Relaxed structures from a DFT study of B at the coincidence interface of Rh(111) with TiN(001)

They can include metastable forms and reference structures, such as a clean host or a free molecule. Learned potentials proposed many of the starting structures, and made any amorphous part.

A periodic cell (BN44Rh96Ti44), relaxed in r2SCAN with the first 38 atoms held:
185
Lattice="-2.6874 9.3093 0 -10.7495 0 0 0.4083 1.3822 21.9983" pbc="T T T"
N -6.881 10.196 18.382
Ti -6.222 1.343 18.542
N -8.317 1.757 18.542
N -1.761 2.547 18.546
Ti -3.831 2.932 18.534
N -5.904 3.469 18.491
Ti -7.936 3.831 18.547
N -10.029 4.297 18.529
N -3.457 5.067 18.523
Ti -5.543 5.539 18.524
N -7.606 6.022 18.494
N -11.761 6.814 18.474
N -5.158 7.612 18.507
Ti -7.256 8.15 18.543
N -9.307 8.539 18.509
Ti -4.852 9.744 18.547
Ti -10.439 2.173 18.62
Ti -1.404 4.754 18.635
Ti -9.648 6.369 18.592
Ti -3.11 7.27 18.577
Ti -11.348 8.917 18.623
N -2.752 9.334 18.558
Rh -2.211 2.111 20.636
Rh -3.568 4.478 20.612
Rh -7.611 6.613 20.608
Rh -4.902 6.829 20.635
Rh -8.946 8.991 20.632
Rh -7.676 2.021 20.659
Rh -6.253 4.283 20.658
Rh -3.489 9.085 20.696
Rh -4.891 2.052 20.825
Rh -9.053 4.38 20.77
Rh -6.227 9.084 20.819
Rh -2.175 6.724 20.885
Rh -10.283 2.064 21.022
Rh -0.878 4.394 21.004
Rh -10.323 6.718 20.964
Rh -11.631 9.037 21.001
Rh -6.685 4.537 0.894
Rh -8.043 6.86 0.936
Rh -9.399 9.189 0.948
Rh -8.046 2.22 0.952
Rh -5.34 2.233 0.953
Rh -2.682 2.237 1.016
Rh -9.361 4.556 1.035
Rh -4.014 4.586 0.954
Rh -5.337 6.907 0.97
Rh -6.685 9.223 0.981
Rh -4.016 9.206 1.044
Rh -10.698 2.229 1.144
Rh -1.3 4.55 1.145
Rh -10.695 6.899 1.11
Rh -2.656 6.875 1.096
Rh -12.037 9.224 1.134
Rh -5.358 3.78 3.126
Rh -6.693 6.096 3.137
Rh -6.686 1.458 3.161
Rh -4.025 1.453 3.16
Rh -1.328 1.452 3.22
Rh -8.011 3.779 3.176
Rh -2.687 3.781 3.206
Rh -9.348 6.105 3.222
Rh -4.03 6.106 3.186
Rh -8.036 8.43 3.164
Rh -5.367 8.434 3.174
Rh -2.659 8.434 3.23
Rh -9.34 1.463 3.263
Rh -10.69 3.784 3.262
Rh -12.049 6.109 3.254
Rh -10.694 8.444 3.252
Rh -4.007 7.653 5.349
Rh -10.713 0.688 5.387
Rh -5.362 0.678 5.381
Rh -2.674 0.674 5.351
Rh -9.354 3.014 5.447
Rh -6.702 2.997 5.409
Rh -4.029 3.006 5.351
Rh -1.312 3.004 5.368
Rh -10.693 5.339 5.437
Rh -8.037 5.322 5.42
Rh -5.374 5.33 5.351
Rh -2.657 5.33 5.359
Rh -12.05 7.683 5.417
Rh -9.366 7.661 5.423
Rh -6.714 7.669 5.366
Rh -8.027 0.682 5.455
Rh -10.729 2.24 7.55
Rh -2.663 2.231 7.494
Rh -1.32 4.544 7.53
Rh -4.008 4.569 7.486
Rh -5.352 6.9 7.495
Rh -2.671 6.879 7.517
Rh -6.693 9.227 7.548
Rh -4.005 9.204 7.5
Rh -5.344 2.24 7.573
Rh -6.694 4.542 7.594
Rh -10.783 6.869 7.611
Rh -7.982 6.851 7.611
Rh -12.086 9.235 7.614
Rh -8.012 2.254 7.734
Rh -9.354 4.557 7.709
Rh -9.368 9.305 7.651
B -9.392 7.694 8.889
Rh -1.316 1.443 9.729
Rh -3.961 1.461 9.701
Rh -5.291 3.778 9.731
Rh -2.663 3.764 9.707
Rh -4.025 6.092 9.687
Rh -5.315 8.418 9.675
Rh -2.718 8.415 9.745
Rh -9.455 1.456 9.788
Rh -10.805 3.756 9.755
Rh -6.613 6.059 9.787
Rh -1.425 6.061 9.771
Rh -6.637 1.451 10.096
Rh -8.059 3.767 10.103
Rh -7.864 8.395 10.107
Rh -10.88 8.492 10.108
Rh -9.448 6.066 10.163
Ti -1.743 2.621 11.985
Ti -3.433 5.075 11.966
Ti -5.109 7.571 12.023
Ti -4.132 0.854 12.123
Ti -8.369 1.746 12.123
Ti -5.874 3.414 12.106
Ti -7.598 5.952 12.127
Ti -11.809 6.831 12.095
Ti -2.748 9.444 12.096
N -6.273 1.322 12.204
N -7.972 3.845 12.221
Ti -10.092 4.23 12.169
N -9.682 6.358 12.24
N -7.241 8.079 12.191
Ti -9.331 8.527 12.237
N -11.388 8.917 12.214
N -10.431 2.176 12.33
N -3.808 2.992 12.317
N -1.384 4.692 12.347
N -5.509 5.517 12.304
N -3.085 7.221 12.315
N -4.788 9.775 12.296
Ti -6.271 1.332 14.306
N -8.344 1.735 14.287
N -1.742 2.578 14.326
Ti -3.797 3.002 14.299
N -5.893 3.424 14.276
Ti -7.974 3.851 14.324
N -10.058 4.273 14.304
Ti -1.391 4.713 14.322
N -3.449 5.113 14.321
Ti -5.514 5.536 14.302
N -7.606 5.963 14.276
Ti -9.693 6.371 14.312
N -11.765 6.813 14.29
Ti -3.093 7.236 14.303
N -5.159 7.652 14.276
Ti -7.228 8.071 14.299
N -9.321 8.505 14.282
Ti -11.413 8.921 14.328
N -2.72 9.35 14.295
Ti -4.779 9.763 14.3
N -6.87 10.194 14.257
Ti -10.43 2.162 14.35
N -6.268 1.325 16.422
Ti -8.346 1.734 16.421
N -3.817 3.002 16.442
Ti -5.899 3.447 16.393
N -7.974 3.858 16.439
Ti -10.051 4.273 16.442
N -5.527 5.542 16.44
Ti -7.61 5.998 16.401
N -9.683 6.398 16.441
Ti -11.763 6.815 16.444
Ti -5.159 7.633 16.41
N -7.238 8.086 16.421
Ti -9.321 8.524 16.381
Ti -2.721 9.352 16.438
N -4.794 9.764 16.445
Ti -6.867 10.185 16.363
N -10.417 2.156 16.49
Ti -1.741 2.579 16.453
N -1.375 4.688 16.486
Ti -3.443 5.104 16.453
N -3.086 7.227 16.464
N -11.398 8.936 16.459

A periodic cell (BN44Rh96Ti44), relaxed in r2SCAN with the first 38 atoms held:
185
Lattice="-2.6874 9.3093 0 -10.7495 0 0 0.4083 1.3822 21.9983" pbc="T T T"
N -6.881 10.196 18.382
Ti -6.222 1.343 18.542
N -8.317 1.757 18.542
N -1.761 2.547 18.546
Ti -3.831 2.932 18.534
N -5.904 3.469 18.491
Ti -7.936 3.831 18.547
N -10.029 4.297 18.529
N -3.457 5.067 18.523
Ti -5.543 5.539 18.524
N -7.606 6.022 18.494
N -11.761 6.814 18.474
N -5.158 7.612 18.507
Ti -7.256 8.15 18.543
N -9.307 8.539 18.509
Ti -4.852 9.744 18.547
Ti -10.439 2.173 18.62
Ti -1.404 4.754 18.635
Ti -9.648 6.369 18.592
Ti -3.11 7.27 18.577
Ti -11.348 8.917 18.623
N -2.752 9.334 18.558
Rh -2.211 2.111 20.636
Rh -3.568 4.478 20.612
Rh -7.611 6.613 20.608
Rh -4.902 6.829 20.635
Rh -8.946 8.991 20.632
Rh -7.676 2.021 20.659
Rh -6.253 4.283 20.658
Rh -3.489 9.085 20.696
Rh -4.891 2.052 20.825
Rh -9.053 4.38 20.77
Rh -6.227 9.084 20.819
Rh -2.175 6.724 20.885
Rh -10.283 2.064 21.022
Rh -0.878 4.394 21.004
Rh -10.323 6.718 20.964
Rh -11.631 9.037 21.001
Rh -6.639 4.52 0.894
Rh -7.996 6.842 0.94
Rh -7.997 2.203 0.955
Rh -5.294 2.219 0.953
Rh -2.639 2.218 1.018
Rh -9.315 4.538 1.022
Rh -3.97 4.569 0.96
Rh -5.295 6.891 0.964
Rh -9.352 9.171 0.954
Rh -6.639 9.211 0.976
Rh -10.651 2.211 1.135
Rh -12.006 4.529 1.14
Rh -10.649 6.883 1.098
Rh -2.613 6.853 1.098
Rh -11.991 9.208 1.125
Rh -3.973 9.183 1.051
Rh -5.292 3.754 3.13
Rh -6.628 6.07 3.145
Rh -6.612 1.431 3.165
Rh -3.952 1.425 3.159
Rh -1.261 1.42 3.213
Rh -10.619 3.749 3.245
Rh -7.944 3.756 3.176
Rh -2.621 3.752 3.204
Rh -11.981 6.078 3.244
Rh -9.277 6.078 3.212
Rh -3.966 6.08 3.188
Rh -10.62 8.413 3.239
Rh -7.965 8.4 3.168
Rh -5.303 8.404 3.178
Rh -2.591 8.403 3.229
Rh -9.272 1.432 3.252
Rh -1.228 2.966 5.348
Rh -10.62 0.646 5.373
Rh -5.265 0.643 5.382
Rh -2.593 0.636 5.353
Rh -7.918 0.65 5.426
Rh -9.261 2.978 5.43
Rh -6.606 2.969 5.416
Rh -3.944 2.971 5.358
Rh -10.605 5.284 5.396
Rh -7.942 5.293 5.438
Rh -5.288 5.298 5.361
Rh -2.576 5.293 5.355
Rh -11.957 7.627 5.39
Rh -9.263 7.615 5.434
Rh -6.625 7.62 5.383
Rh -3.925 7.615 5.358
Rh -10.612 2.178 7.528
Rh -2.548 2.191 7.488
Rh -3.904 4.531 7.492
Rh -1.202 4.492 7.504
Rh -10.624 6.807 7.542
Rh -2.546 6.841 7.521
Rh -5.249 6.856 7.518
Rh -11.945 9.164 7.54
Rh -3.884 9.164 7.497
Rh -5.24 2.179 7.587
Rh -6.586 4.503 7.616
Rh -9.217 9.195 7.614
Rh -6.589 9.165 7.562
Rh -7.891 2.195 7.681
Rh -9.249 4.525 7.684
Rh -7.922 6.831 7.706
Rh -10.44 8.283 9.647
Rh -9.263 1.413 9.737
Rh -3.81 1.403 9.714
Rh -1.176 1.396 9.694
Rh -5.161 3.72 9.737
Rh -2.535 3.72 9.691
Rh -11.959 6.003 9.713
Rh -3.871 6.038 9.693
Rh -5.155 8.385 9.704
Rh -10.657 3.685 9.753
Rh -6.49 6.014 9.829
Rh -2.504 8.348 9.772
Rh -6.508 1.365 10.087
Rh -7.908 3.713 10.075
Rh -9.276 6.022 10.057
Rh -7.774 8.324 10.051
B -11.672 9.083 10.953
Ti -1.787 2.639 11.942
Ti -3.485 5.067 11.988
Ti -11.861 6.792 12.032
Ti -5.159 7.569 12.021
Ti -4.183 0.883 12.118
Ti -5.907 3.448 12.106
Ti -10.134 4.301 12.115
Ti -7.643 5.966 12.141
Ti -9.357 8.508 12.097
N -6.321 1.338 12.2
Ti -8.407 1.86 12.162
N -8.008 3.87 12.213
N -9.729 6.396 12.182
N -7.295 8.105 12.171
Ti -2.89 9.503 12.2
N -3.844 3.002 12.323
N -1.426 4.721 12.339
N -5.556 5.535 12.269
N -3.137 7.223 12.322
N -4.841 9.805 12.306
N -10.49 2.209 12.363
N -11.474 8.985 12.365
N -4.222 0.898 14.256
Ti -6.299 1.323 14.291
N -8.378 1.768 14.303
N -1.778 2.6 14.342
Ti -3.827 3.016 14.304
N -5.925 3.441 14.274
Ti -8.004 3.876 14.337
N -10.087 4.304 14.301
Ti -1.416 4.729 14.328
N -3.481 5.125 14.315
Ti -5.548 5.558 14.312
N -7.641 5.982 14.264
Ti -9.732 6.405 14.311
N -11.793 6.825 14.289
Ti -3.116 7.236 14.301
N -5.195 7.665 14.277
Ti -7.273 8.091 14.291
N -9.353 8.518 14.258
N -2.769 9.377 14.323
Ti -4.838 9.774 14.334
Ti -10.471 2.208 14.361
Ti -11.44 8.949 14.353
N -6.285 1.33 16.418
Ti -8.36 1.746 16.422
N -3.834 3.009 16.444
Ti -5.915 3.457 16.391
N -7.989 3.868 16.443
Ti -10.065 4.29 16.443
Ti -3.46 5.112 16.448
N -5.542 5.548 16.438
Ti -7.628 6.008 16.388
N -9.699 6.41 16.441
Ti -11.776 6.824 16.446
Ti -5.176 7.636 16.409
N -7.258 8.094 16.416
Ti -9.338 8.528 16.39
Ti -2.744 9.359 16.439
Ti -6.89 10.193 16.365
N -10.434 2.168 16.499
Ti -1.756 2.591 16.46
N -1.39 4.699 16.488
N -3.102 7.234 16.465
N -11.413 8.944 16.477
N -4.813 9.773 16.453

A periodic cell (BN44Rh95Ti44), relaxed in r2SCAN with the first 38 atoms held:
184
Lattice="-2.6874 9.3093 0 -10.7495 0 0 0.4083 1.3822 21.9983" pbc="T T T"
N -6.881 10.196 18.382
Ti -6.222 1.343 18.542
N -8.317 1.757 18.542
N -1.761 2.547 18.546
Ti -3.831 2.932 18.534
N -5.904 3.469 18.491
Ti -7.936 3.831 18.547
N -10.029 4.297 18.529
N -3.457 5.067 18.523
Ti -5.543 5.539 18.524
N -7.606 6.022 18.494
N -11.761 6.814 18.474
N -5.158 7.612 18.507
Ti -7.256 8.15 18.543
N -9.307 8.539 18.509
Ti -4.852 9.744 18.547
Ti -10.439 2.173 18.62
Ti -1.404 4.754 18.635
Ti -9.648 6.369 18.592
Ti -3.11 7.27 18.577
Ti -11.348 8.917 18.623
N -2.752 9.334 18.558
Rh -2.211 2.111 20.636
Rh -3.568 4.478 20.612
Rh -7.611 6.613 20.608
Rh -4.902 6.829 20.635
Rh -8.946 8.991 20.632
Rh -7.676 2.021 20.659
Rh -6.253 4.283 20.658
Rh -3.489 9.085 20.696
Rh -4.891 2.052 20.825
Rh -9.053 4.38 20.77
Rh -6.227 9.084 20.819
Rh -2.175 6.724 20.885
Rh -10.283 2.064 21.022
Rh -0.878 4.394 21.004
Rh -10.323 6.718 20.964
Rh -11.631 9.037 21.001
Rh -6.691 4.54 0.903
Rh -8.049 6.862 0.94
Rh -8.051 2.222 0.959
Rh -5.346 2.234 0.96
Rh -2.687 2.238 1.025
Rh -9.367 4.558 1.042
Rh -4.018 4.589 0.959
Rh -5.343 6.907 0.977
Rh -9.406 9.195 0.961
Rh -6.691 9.223 0.989
Rh -10.702 6.901 1.12
Rh -2.662 6.876 1.103
Rh -4.019 9.207 1.057
Rh -10.701 2.229 1.158
Rh -1.305 4.551 1.153
Rh -12.045 9.22 1.151
Rh -5.365 3.782 3.135
Rh -6.695 1.457 3.181
Rh -4.034 1.453 3.174
Rh -1.337 1.453 3.237
Rh -8.021 3.783 3.188
Rh -2.696 3.782 3.22
Rh -9.359 6.111 3.236
Rh -6.704 6.101 3.155
Rh -4.039 6.107 3.197
Rh -8.048 8.432 3.176
Rh -5.38 8.435 3.19
Rh -9.351 1.462 3.282
Rh -10.7 3.787 3.277
Rh -12.057 6.111 3.271
Rh -10.702 8.445 3.276
Rh -2.671 8.432 3.255
Rh -10.721 0.685 5.411
Rh -5.382 0.671 5.412
Rh -2.688 0.673 5.369
Rh -6.719 2.994 5.412
Rh -4.047 3.006 5.37
Rh -1.321 3.01 5.386
Rh -8.039 5.332 5.425
Rh -5.391 5.34 5.378
Rh -2.672 5.333 5.374
Rh -12.063 7.675 5.449
Rh -6.729 7.659 5.389
Rh -4.026 7.651 5.375
Rh -8.028 0.682 5.489
Rh -9.357 3.018 5.465
Rh -10.703 5.355 5.465
Rh -9.399 7.663 5.46
Rh -2.674 2.233 7.505
Rh -4.026 4.582 7.508
Rh -1.331 4.563 7.545
Rh -2.684 6.875 7.539
Rh -4.018 9.204 7.516
Rh -10.732 2.238 7.567
Rh -5.379 2.231 7.577
Rh -6.668 4.563 7.649
Rh -5.381 6.907 7.565
Rh -12.083 9.222 7.629
Rh -6.714 9.225 7.566
Rh -8.015 2.224 7.729
Rh -9.392 4.571 7.69
Rh -10.747 6.924 7.715
Rh -8.037 6.958 7.665
Rh -9.377 9.207 7.792
B -7.887 5.486 9.042
Rh -1.332 1.434 9.741
Rh -3.991 1.462 9.716
Rh -5.279 3.767 9.745
Rh -2.68 3.771 9.718
Rh -4.052 6.099 9.703
Rh -5.343 8.443 9.706
Rh -9.47 1.449 9.802
Rh -10.84 3.732 9.777
Rh -1.447 6.062 9.781
Rh -2.73 8.415 9.77
Rh -7.896 8.309 10.026
Rh -10.837 8.465 10.039
Rh -6.663 1.423 10.082
Rh -8.026 3.764 10.143
Rh -9.513 6.128 10.151
Ti -1.732 2.623 12.008
Ti -3.432 5.079 11.977
Ti -5.089 7.603 12.03
Ti -4.129 0.83 12.069
Ti -5.877 3.405 12.095
Ti -10.08 4.254 12.112
Ti -11.812 6.847 12.117
N -7.232 8.044 12.126
Ti -9.321 8.515 12.146
Ti -2.739 9.442 12.079
N -6.264 1.312 12.19
Ti -8.372 1.713 12.162
N -7.97 3.839 12.226
N -5.539 5.545 12.225
Ti -7.56 5.955 12.177
N -9.678 6.365 12.226
N -11.377 8.91 12.187
N -10.422 2.175 12.325
N -3.804 2.993 12.306
N -1.38 4.696 12.342
N -3.072 7.229 12.31
N -4.778 9.778 12.289
N -7.604 5.962 14.245
N -6.865 10.188 14.241
Ti -6.259 1.32 14.295
N -8.338 1.73 14.283
Ti -10.425 2.168 14.343
N -1.739 2.578 14.316
Ti -3.797 2.991 14.281
N -5.889 3.424 14.265
Ti -7.974 3.847 14.305
N -10.052 4.275 14.298
Ti -1.386 4.714 14.312
N -3.449 5.114 14.3
Ti -5.498 5.53 14.293
Ti -9.692 6.374 14.291
N -11.76 6.814 14.285
Ti -3.091 7.243 14.302
N -5.157 7.653 14.267
Ti -7.226 8.076 14.276
N -9.313 8.501 14.257
Ti -11.399 8.915 14.325
N -2.714 9.351 14.293
Ti -4.779 9.766 14.292
N -6.264 1.321 16.414
Ti -8.342 1.73 16.41
Ti -1.739 2.579 16.448
N -3.816 3.001 16.435
Ti -5.894 3.447 16.385
N -7.972 3.858 16.43
Ti -10.051 4.272 16.446
Ti -3.445 5.101 16.443
N -5.527 5.542 16.428
Ti -7.607 6 16.373
N -9.681 6.399 16.431
Ti -11.759 6.818 16.436
Ti -5.158 7.632 16.399
N -7.238 8.086 16.409
Ti -9.318 8.522 16.381
Ti -2.719 9.355 16.436
N -4.792 9.764 16.441
Ti -6.868 10.182 16.358
N -10.416 2.157 16.485
N -1.373 4.687 16.481
N -3.084 7.227 16.46
N -11.394 8.935 16.456

A slab (BN44Rh96Ti44), relaxed in r2SCAN with the first 38 atoms held:
185
Lattice="-2.6874 9.3093 0 -10.7495 0 0 0 0 32.61" pbc="T T F"
N -4.193 0.887 12.735
N -5.904 3.469 12.844
N -7.606 6.022 12.847
N -11.761 6.814 12.827
N -0.064 0.025 12.911
Ti -2.164 0.435 12.9
Ti -6.222 1.343 12.895
N -8.317 1.757 12.895
N -1.761 2.547 12.899
Ti -3.831 2.932 12.887
Ti -7.936 3.831 12.899
N -10.029 4.297 12.882
N -3.457 5.067 12.876
Ti -5.543 5.539 12.877
Ti -9.648 6.369 12.945
Ti -3.11 7.27 12.93
N -5.158 7.612 12.86
Ti -7.256 8.15 12.896
N -9.307 8.539 12.862
Ti -10.439 2.173 12.973
Ti -1.404 4.754 12.988
Ti -11.348 8.917 12.976
Rh -7.676 2.021 15.012
Rh -2.211 2.111 14.989
Rh -6.253 4.283 15.011
Rh -3.568 4.478 14.965
Rh -7.611 6.613 14.961
Rh -4.902 6.829 14.988
Rh -8.946 8.991 14.985
Rh -3.489 9.085 15.049
Rh -9.053 4.38 15.123
Rh -4.891 2.052 15.178
Rh -2.175 6.724 15.238
Rh -6.227 9.084 15.172
Rh -10.323 6.718 15.317
Rh -10.283 2.064 15.375
Rh -11.627 4.394 15.357
Rh -11.631 9.037 15.354
N -2.106 0.466 6.51
N -6.268 1.318 6.505
N -10.417 2.161 6.524
N -3.818 3.008 6.507
N -7.977 3.856 6.516
N -1.376 4.699 6.519
N -5.529 5.545 6.509
N -9.686 6.393 6.515
N -3.085 7.236 6.518
N -7.241 8.084 6.502
N -11.396 8.932 6.517
Ti -0.032 0.046 6.689
Ti -4.185 0.891 6.657
Ti -8.344 1.738 6.686
Ti -1.737 2.585 6.685
Ti -5.9 3.433 6.671
Ti -10.052 4.276 6.686
Ti -3.448 5.12 6.682
Ti -7.612 5.971 6.677
Ti -11.761 6.815 6.679
Ti -5.159 7.658 6.674
Ti -9.324 8.509 6.676
N -4.187 0.891 8.623
N -5.896 3.43 8.644
N -5.164 7.662 8.65
N -0.032 0.045 8.669
Ti -2.11 0.463 8.67
Ti -6.264 1.319 8.665
N -8.343 1.737 8.664
Ti -10.416 2.161 8.695
N -1.741 2.583 8.665
Ti -3.819 3.006 8.666
Ti -7.976 3.856 8.678
N -10.052 4.276 8.664
Ti -1.374 4.699 8.682
N -3.451 5.123 8.663
Ti -5.529 5.547 8.669
N -7.609 5.969 8.654
Ti -9.687 6.393 8.678
N -11.759 6.815 8.655
Ti -3.084 7.234 8.68
Ti -7.24 8.087 8.661
N -9.321 8.508 8.651
Ti -11.398 8.932 8.684
Ti -4.185 0.886 10.699
Ti -5.901 3.45 10.72
Ti -7.619 5.996 10.734
Ti -5.155 7.638 10.73
Ti -9.326 8.521 10.732
Ti -0.032 0.042 10.761
N -2.105 0.458 10.8
N -6.27 1.323 10.791
Ti -8.345 1.738 10.752
N -10.416 2.158 10.837
Ti -1.737 2.578 10.754
N -3.817 3.003 10.791
N -7.976 3.858 10.808
Ti -10.054 4.28 10.769
N -1.373 4.693 10.83
Ti -3.437 5.101 10.754
N -5.529 5.545 10.795
N -9.684 6.399 10.814
Ti -11.759 6.814 10.769
N -3.085 7.234 10.817
N -7.243 8.088 10.789
N -11.397 8.936 10.827
Rh -6.306 1.255 17.311
Rh -3.594 1.289 17.35
Rh -7.641 3.593 17.306
Rh -4.934 3.61 17.321
Rh -6.278 5.914 17.262
Rh -3.607 5.965 17.317
Rh -7.635 8.235 17.302
Rh -4.935 8.283 17.341
Rh -0.929 1.277 17.405
Rh -2.279 3.617 17.378
Rh -8.959 5.928 17.389
Rh -8.949 1.287 17.49
Rh -10.298 3.606 17.502
Rh -11.652 5.93 17.503
Rh -13.006 8.257 17.455
Rh -10.294 8.271 17.464
Rh -4.939 0.497 19.529
Rh -6.28 2.831 19.523
Rh -3.608 2.832 19.537
Rh -7.61 5.152 19.528
Rh -4.941 5.156 19.501
Rh -6.281 7.472 19.515
Rh -10.321 0.503 19.604
Rh -7.607 0.503 19.603
Rh -2.263 0.506 19.557
Rh -8.948 2.832 19.614
Rh -0.925 2.834 19.596
Rh -10.299 5.156 19.622
Rh -2.276 5.158 19.587
Rh -11.655 7.483 19.621
Rh -8.95 7.477 19.573
Rh -3.615 7.483 19.562
Rh -4.949 6.705 21.745
Rh -10.311 2.049 21.786
Rh -4.94 2.049 21.759
Rh -2.265 2.044 21.757
Rh -7.616 2.053 21.785
Rh -11.658 4.379 21.789
Rh -8.956 4.381 21.786
Rh -6.277 4.374 21.763
Rh -3.606 4.38 21.759
Rh -10.301 6.712 21.795
Rh -7.611 6.701 21.758
Rh -2.258 6.709 21.785
Rh -11.653 9.039 21.796
Rh -8.954 9.036 21.77
Rh -6.286 9.028 21.76
Rh -3.605 9.034 21.77
Rh -3.599 1.272 23.941
Rh -0.911 1.279 23.949
Rh -4.935 3.602 23.948
Rh -2.251 3.606 23.945
Rh -6.279 5.925 23.949
Rh -3.595 5.931 23.944
Rh -4.942 8.25 23.945
Rh -8.966 1.275 23.967
Rh -6.277 1.274 23.956
Rh -10.318 3.611 23.961
Rh -7.622 3.604 23.962
Rh -11.657 5.933 23.972
Rh -8.969 5.934 23.963
Rh -13.004 8.25 23.957
Rh -7.626 8.249 23.953
Rh -10.304 8.252 23.964
Rh -10.327 0.512 26.114
Rh -7.602 0.513 26.122
Rh -4.931 0.494 26.108
Rh -2.262 0.495 26.098
Rh -8.954 2.813 26.121
Rh -6.274 2.819 26.111
Rh -3.606 2.802 26.108
Rh -0.914 2.793 26.098
Rh -7.604 5.147 26.122
Rh -4.953 5.153 26.113
Rh -8.931 7.494 26.112
Rh -6.28 7.476 26.108
Rh -3.63 7.497 26.099
Rh -10.227 5.105 26.17
Rh -2.337 5.106 26.159
Rh -11.655 7.583 26.167
B -11.661 5.93 27.223

A slab (BN44Rh96Ti44), relaxed in r2SCAN with the first 38 atoms held:
185
Lattice="-2.6874 9.3093 0 -10.7495 0 0 0 0 32.61" pbc="T T F"
N -4.193 0.887 12.735
N -5.904 3.469 12.844
N -7.606 6.022 12.847
N -11.761 6.814 12.827
N -0.064 0.025 12.911
Ti -2.164 0.435 12.9
Ti -6.222 1.343 12.895
N -8.317 1.757 12.895
N -1.761 2.547 12.899
Ti -3.831 2.932 12.887
Ti -7.936 3.831 12.899
N -10.029 4.297 12.882
N -3.457 5.067 12.876
Ti -5.543 5.539 12.877
Ti -9.648 6.369 12.945
Ti -3.11 7.27 12.93
N -5.158 7.612 12.86
Ti -7.256 8.15 12.896
N -9.307 8.539 12.862
Ti -10.439 2.173 12.973
Ti -1.404 4.754 12.988
Ti -11.348 8.917 12.976
Rh -7.676 2.021 15.012
Rh -2.211 2.111 14.989
Rh -6.253 4.283 15.011
Rh -3.568 4.478 14.965
Rh -7.611 6.613 14.961
Rh -4.902 6.829 14.988
Rh -8.946 8.991 14.985
Rh -3.489 9.085 15.049
Rh -9.053 4.38 15.123
Rh -4.891 2.052 15.178
Rh -2.175 6.724 15.238
Rh -6.227 9.084 15.172
Rh -10.323 6.718 15.317
Rh -10.283 2.064 15.375
Rh -11.627 4.394 15.357
Rh -11.631 9.037 15.354
N -2.106 0.466 6.51
N -6.268 1.318 6.505
N -10.417 2.161 6.524
N -3.818 3.008 6.507
N -7.977 3.856 6.516
N -1.376 4.698 6.519
N -5.529 5.545 6.509
N -9.686 6.393 6.515
N -3.086 7.236 6.518
N -7.241 8.084 6.502
N -11.396 8.932 6.517
Ti -0.032 0.046 6.689
Ti -4.186 0.891 6.657
Ti -8.344 1.738 6.686
Ti -1.737 2.585 6.685
Ti -5.9 3.433 6.671
Ti -10.052 4.276 6.686
Ti -3.448 5.12 6.682
Ti -7.612 5.971 6.677
Ti -11.761 6.815 6.679
Ti -5.159 7.658 6.674
Ti -9.324 8.508 6.676
N -4.187 0.891 8.623
N -5.896 3.43 8.644
N -5.164 7.662 8.65
N -0.032 0.045 8.669
Ti -2.11 0.463 8.67
Ti -6.264 1.319 8.665
N -8.343 1.737 8.664
Ti -10.416 2.161 8.694
N -1.741 2.583 8.665
Ti -3.819 3.006 8.666
Ti -7.976 3.856 8.678
N -10.052 4.276 8.664
Ti -1.374 4.699 8.682
N -3.451 5.123 8.662
Ti -5.53 5.547 8.669
N -7.609 5.969 8.653
Ti -9.687 6.393 8.678
N -11.76 6.815 8.655
Ti -3.084 7.235 8.68
Ti -7.241 8.087 8.661
N -9.321 8.508 8.651
Ti -11.398 8.932 8.684
Ti -4.185 0.886 10.699
Ti -5.901 3.45 10.719
Ti -7.619 5.996 10.734
Ti -5.155 7.638 10.73
Ti -9.326 8.521 10.732
Ti -0.033 0.042 10.761
N -2.106 0.458 10.8
N -6.27 1.323 10.791
Ti -8.345 1.738 10.751
N -10.417 2.158 10.837
Ti -1.737 2.578 10.754
N -3.818 3.003 10.791
N -7.976 3.858 10.808
Ti -10.054 4.28 10.769
N -1.373 4.693 10.83
Ti -3.437 5.101 10.754
N -5.529 5.545 10.794
N -9.684 6.399 10.814
Ti -11.759 6.814 10.769
N -3.085 7.234 10.817
N -7.243 8.088 10.789
N -11.397 8.936 10.827
Rh -6.305 1.255 17.311
Rh -3.59 1.291 17.346
Rh -7.638 3.593 17.307
Rh -4.931 3.608 17.325
Rh -6.274 5.913 17.26
Rh -3.605 5.964 17.317
Rh -7.634 8.237 17.299
Rh -4.929 8.284 17.335
Rh -0.923 1.279 17.41
Rh -2.277 3.615 17.381
Rh -8.955 5.929 17.386
Rh -8.946 1.287 17.49
Rh -10.295 3.607 17.501
Rh -11.65 5.929 17.502
Rh -13.003 8.257 17.454
Rh -10.292 8.272 17.463
Rh -4.936 0.492 19.527
Rh -6.28 2.83 19.523
Rh -3.605 2.829 19.541
Rh -7.607 5.154 19.526
Rh -4.939 5.159 19.499
Rh -6.277 7.473 19.506
Rh -10.316 0.498 19.604
Rh -7.605 0.501 19.606
Rh -2.26 0.498 19.553
Rh -8.945 2.831 19.613
Rh -0.916 2.831 19.597
Rh -10.291 5.162 19.619
Rh -2.273 5.163 19.584
Rh -11.651 7.487 19.62
Rh -8.943 7.479 19.571
Rh -3.615 7.485 19.561
Rh -4.93 2.053 21.739
Rh -2.268 2.052 21.743
Rh -4.94 6.705 21.749
Rh -10.308 2.053 21.791
Rh -7.609 2.054 21.785
Rh -11.655 4.368 21.766
Rh -8.952 4.379 21.785
Rh -6.274 4.374 21.758
Rh -3.604 4.384 21.755
Rh -10.302 6.708 21.796
Rh -7.613 6.7 21.764
Rh -2.248 6.705 21.783
Rh -11.649 9.039 21.804
Rh -8.956 9.032 21.78
Rh -6.283 9.028 21.753
Rh -3.597 9.032 21.776
Rh -6.267 1.274 23.942
Rh -3.595 1.27 23.936
Rh -0.914 1.278 23.93
Rh -4.934 3.595 23.941
Rh -2.253 3.6 23.937
Rh -11.655 5.924 23.942
Rh -6.273 5.926 23.937
Rh -3.594 5.932 23.942
Rh -4.934 8.255 23.945
Rh -8.961 1.273 23.979
Rh -10.307 3.601 23.96
Rh -7.614 3.595 23.962
Rh -8.961 5.933 23.962
Rh -12.993 8.26 23.968
Rh -10.31 8.263 23.98
Rh -7.623 8.253 23.953
Rh -4.924 0.488 26.106
Rh -2.252 0.5 26.094
Rh -6.268 2.828 26.107
Rh -3.593 2.819 26.093
Rh -0.912 2.831 26.095
Rh -8.958 2.861 26.121
Rh -7.61 5.15 26.108
Rh -4.932 5.145 26.098
Rh -2.259 5.148 26.096
Rh -10.306 5.152 26.106
Rh -8.928 7.462 26.121
Rh -6.273 7.471 26.101
Rh -3.624 7.463 26.108
Rh -10.376 0.54 26.203
Rh -7.547 0.534 26.218
Rh -11.655 7.401 26.209
B -11.655 9.034 27.3
